Relaxed surfaces of CaGa4 (I4/mmm)

Miller indices refer to the conventional cell with roughly a = 4.2 Å, c = 10.8 Å. A slab's termination, or an adsorbate's site, needn't be the most stable one. Unless it was free, the lattice is the bulk crystal's, which may come from another functional.

A (112) slab (6 Ca and 24 Ga atoms), relaxed in r2SCAN:
30
Lattice="6.1291 0 0 0 6.1099 0 0 0 29.4806" pbc="T T F"
Ga 3.132 0 7.629
Ga 1.349 1.764 7.945
Ga 1.349 4.346 7.945
Ca 4.392 3.055 8.149
Ga 5.574 0 8.298
Ga 1.902 3.055 10.254
Ga 6.094 1.398 10.614
Ga 6.094 4.712 10.614
Ca 3.067 0 10.823
Ga 4.191 3.055 11.242
Ga 0.43 0 12.845
Ga 4.64 1.629 13.393
Ca 1.556 3.055 13.444
Ga 4.64 4.481 13.393
Ga 2.684 0 13.915
Ga 5.044 3.055 15.566
Ca 0.044 0 16.036
Ga 3.088 1.426 16.088
Ga 3.088 4.684 16.088
Ga 1.17 3.055 16.636
Ga 3.537 0 18.239
Ca 4.661 3.055 18.658
Ga 1.634 1.657 18.867
Ga 1.634 4.452 18.867
Ga 5.826 0 19.226
Ga 2.154 3.055 21.182
Ca 3.336 0 21.332
Ga 0.25 1.291 21.536
Ga 0.25 4.819 21.536
Ga 4.597 3.055 21.851

A (110) slab (10 Ca and 40 Ga atoms), relaxed in r2SCAN:
50
Lattice="6.1099 0 0 0 10.6269 0 0 0 30.2948" pbc="T T F"
Ga 0 4.093 7.986
Ca 3.055 5.313 7.958
Ga 0 6.534 7.986
Ga 1.79 2.615 8.959
Ga 4.319 2.615 8.959
Ga 1.79 8.012 8.959
Ga 4.319 8.012 8.959
Ga 0 1.243 10.145
Ga 0 9.384 10.145
Ca 3.055 0 10.371
Ga 3.055 4.083 10.873
Ca 0 5.313 10.928
Ga 3.055 6.544 10.873
Ga 1.36 2.621 12.051
Ga 4.75 2.621 12.051
Ga 1.36 8.006 12.051
Ga 4.75 8.006 12.051
Ca 0 0 13.417
Ga 3.055 1.233 13.377
Ga 3.055 9.394 13.377
Ca 3.055 5.313 13.829
Ga 0 4.079 13.863
Ga 0 6.548 13.863
Ga 1.678 2.657 15.147
Ga 4.432 2.657 15.147
Ga 1.678 7.97 15.147
Ga 4.432 7.97 15.147
Ga 0 1.235 16.432
Ga 0 9.392 16.432
Ca 3.055 0 16.466
Ga 3.055 4.08 16.918
Ca 0 5.313 16.878
Ga 3.055 6.547 16.918
Ga 1.36 2.692 18.244
Ga 4.75 2.692 18.244
Ga 1.36 7.935 18.244
Ga 4.75 7.935 18.244
Ca 0 0 19.367
Ga 3.055 1.231 19.422
Ga 3.055 9.396 19.422
Ca 3.055 5.313 19.924
Ga 0 4.071 20.15
Ga 0 6.556 20.15
Ga 1.79 2.699 21.336
Ga 4.319 2.699 21.336
Ga 1.79 7.928 21.336
Ga 4.319 7.928 21.336
Ca 3.055 0 22.337
Ga 0 1.221 22.309
Ga 0 9.406 22.309

A (100) slab (6 Ca and 24 Ga atoms), relaxed in r2SCAN:
30
Lattice="4.3204 0 0 0 10.6269 0 0 0 25.8209" pbc="T T F"
Ga 2.16 2.636 7.413
Ga 0 4.049 7.414
Ga 0 6.578 7.414
Ga 2.16 7.991 7.413
Ca 0 0 7.693
Ga 0 2.728 9.65
Ga 0 7.899 9.65
Ga 2.16 1.246 9.652
Ca 2.16 5.313 9.676
Ga 2.16 9.381 9.652
Ca 0 0 11.834
Ga 2.16 2.668 11.836
Ga 0 4.093 11.845
Ga 0 6.534 11.845
Ga 2.16 7.959 11.836
Ga 2.16 1.22 13.976
Ga 0 2.645 13.985
Ca 2.16 5.313 13.987
Ga 0 7.982 13.985
Ga 2.16 9.407 13.976
Ca 0 0 16.145
Ga 2.16 2.586 16.171
Ga 0 4.068 16.169
Ga 0 6.559 16.169
Ga 2.16 8.041 16.171
Ca 2.16 5.313 18.128
Ga 2.16 1.264 18.407
Ga 0 2.678 18.407
Ga 0 7.949 18.407
Ga 2.16 9.363 18.407

A (101) slab (8 Ca and 32 Ga atoms), relaxed in r2SCAN:
40
Lattice="4.3204 0 0 0 11.4716 0 0 0 31.029" pbc="T T F"
Ca 0 11.429 8.006
Ga 2.16 2.224 8.383
Ga 0 8.166 8.575
Ga 0 3.431 8.895
Ga 2.16 9.343 9.12
Ga 0 5.846 9.498
Ga 2.16 0.165 10.121
Ga 2.16 7.144 10.489
Ga 0 1.54 10.651
Ca 2.16 4.014 11.375
Ca 0 9.765 11.663
Ga 0 6.51 12.216
Ga 2.16 0.79 12.648
Ga 0 2.15 13.112
Ga 2.16 7.762 13.091
Ga 0 4.496 13.818
Ga 2.16 10.074 14.006
Ga 0 11.447 14.542
Ga 2.16 5.705 14.602
Ca 2.16 2.557 15.493
Ca 0 8.141 15.536
Ga 0 4.994 16.427
Ga 2.16 10.723 16.487
Ga 0 0.625 17.023
Ga 2.16 6.203 17.211
Ga 0 2.937 17.938
Ga 2.16 8.549 17.917
Ga 0 9.909 18.381
Ga 2.16 4.189 18.813
Ca 2.16 0.934 19.366
Ca 0 6.685 19.654
Ga 2.16 9.158 20.378
Ga 0 3.555 20.54
Ga 0 10.534 20.908
Ga 2.16 4.853 21.531
Ga 0 1.356 21.909
Ga 2.16 7.268 22.134
Ga 2.16 2.533 22.454
Ga 0 8.475 22.646
Ca 2.16 10.741 23.023
